Relaxed structures: Cd2SnGeP2As2

In Cd2SnGeP2As2, every As atom was replaced by Sb or Bi. Each began in the structure of Cd2SnGeP2As2, and the atoms and the lattice relaxed within its symmetry.

Cd2SnGeP2As2 (C2), relaxed in vdW-DF-C09 (SIESTA):
{"group": "C2", "cell": {"a": 8.404, "b": 11.588, "c": 5.914, "beta": 134.43}, "sites": [["As", "4c", 0.2351, 0.0057, 0.9798], ["Cd", "2a", 0, 0.8634, 0], ["Cd", "2b", 0, 0.6338, 0.5], ["Ge", "2b", 0, 0.1274, 0.5], ["P", "4c", 0.2293, 0.2449, 0.4919], ["Sn", "2a", 0, 0.3743, 0]]}

Cd2SnGeP2Sb2 (C2), relaxed in PBEsol (our DFT code):
{"group": "C2", "cell": {"a": 8.567, "b": 12.001, "c": 6.005, "beta": 133.98}, "sites": [["Cd", "2a", 0, 0.8501, 0], ["Cd", "2b", 0, 0.6439, 0.5], ["Ge", "2b", 0, 0.1354, 0.5], ["P", "4c", 0.2248, 0.2455, 0.4873], ["Sb", "4c", 0.2332, 0.0058, 0.9881], ["Sn", "2a", 0, 0.3678, 0]]}

Cd2SnGeP2Sb2 (C2), relaxed in vdW-DF-C09 (SIESTA):
{"group": "C2", "cell": {"a": 8.643, "b": 12.116, "c": 6.044, "beta": 133.88}, "sites": [["Cd", "2a", 0, 0.8481, 0], ["Cd", "2b", 0, 0.6458, 0.5], ["Ge", "2b", 0, 0.1338, 0.5], ["P", "4c", 0.2245, 0.2457, 0.4862], ["Sb", "4c", 0.2334, 0.0055, 0.9922], ["Sn", "2a", 0, 0.3697, 0]]}

Cd2SnGeP2Bi2 (C2), relaxed in PBEsol (our DFT code):
{"group": "C2", "cell": {"a": 8.524, "b": 12.445, "c": 5.917, "beta": 132.65}, "sites": [["Bi", "4c", 0.2269, 0.0063, 0.005], ["Cd", "2a", 0, 0.8323, 0], ["Cd", "2b", 0, 0.6552, 0.5], ["Ge", "2b", 0, 0.135, 0.5], ["P", "4c", 0.2167, 0.2467, 0.4772], ["Sn", "2a", 0, 0.3713, 0]]}

Cd2SnGeP2Bi2 (C2), relaxed in vdW-DF-C09 (SIESTA):
{"group": "C2", "cell": {"a": 8.598, "b": 12.552, "c": 5.93, "beta": 132.4}, "sites": [["Bi", "4c", 0.2279, 0.0059, 0.0123], ["Cd", "2a", 0, 0.8295, 0], ["Cd", "2b", 0, 0.6585, 0.5], ["Ge", "2b", 0, 0.1322, 0.5], ["P", "4c", 0.2146, 0.2469, 0.4747], ["Sn", "2a", 0, 0.3742, 0]]}

Cd2SnGeP2Sb2 (C2), held on the lattice of Cd2SnGeP2As2, relaxed in r2SCAN (our DFT code):
{"group": "C2", "cell": {"a": 8.391, "b": 11.467, "c": 5.911, "beta": 134.56}, "sites": [["Cd", "2a", 0, 0.8472, 0], ["Cd", "2b", 0, 0.6478, 0.5], ["Ge", "2b", 0, 0.1343, 0.5], ["P", "4c", 0.2211, 0.2451, 0.4838], ["Sb", "4c", 0.2331, 0.0057, 0.9893], ["Sn", "2a", 0, 0.3691, 0]]}

Cd2SnGeP2Sb2 (C2), held on the lattice of Cd2SnGeP2As2, relaxed in PBEsol (our DFT code):
{"group": "C2", "cell": {"a": 8.324, "b": 11.462, "c": 5.862, "beta": 134.5}, "sites": [["Cd", "2a", 0, 0.8447, 0], ["Cd", "2b", 0, 0.6494, 0.5], ["Ge", "2b", 0, 0.1332, 0.5], ["P", "4c", 0.222, 0.2451, 0.4836], ["Sb", "4c", 0.2321, 0.0057, 0.9944], ["Sn", "2a", 0, 0.3709, 0]]}

Cd2SnGeP2Sb2 (C2), held on the lattice of Cd2SnGeP2As2, relaxed in vdW-DF-C09 (SIESTA):
{"group": "C2", "cell": {"a": 8.404, "b": 11.588, "c": 5.914, "beta": 134.43}, "sites": [["Cd", "2a", 0, 0.8425, 0], ["Cd", "2b", 0, 0.6511, 0.5], ["Ge", "2b", 0, 0.1317, 0.5], ["P", "4c", 0.2209, 0.2454, 0.4816], ["Sb", "4c", 0.232, 0.0054, 0.9981], ["Sn", "2a", 0, 0.3731, 0]]}
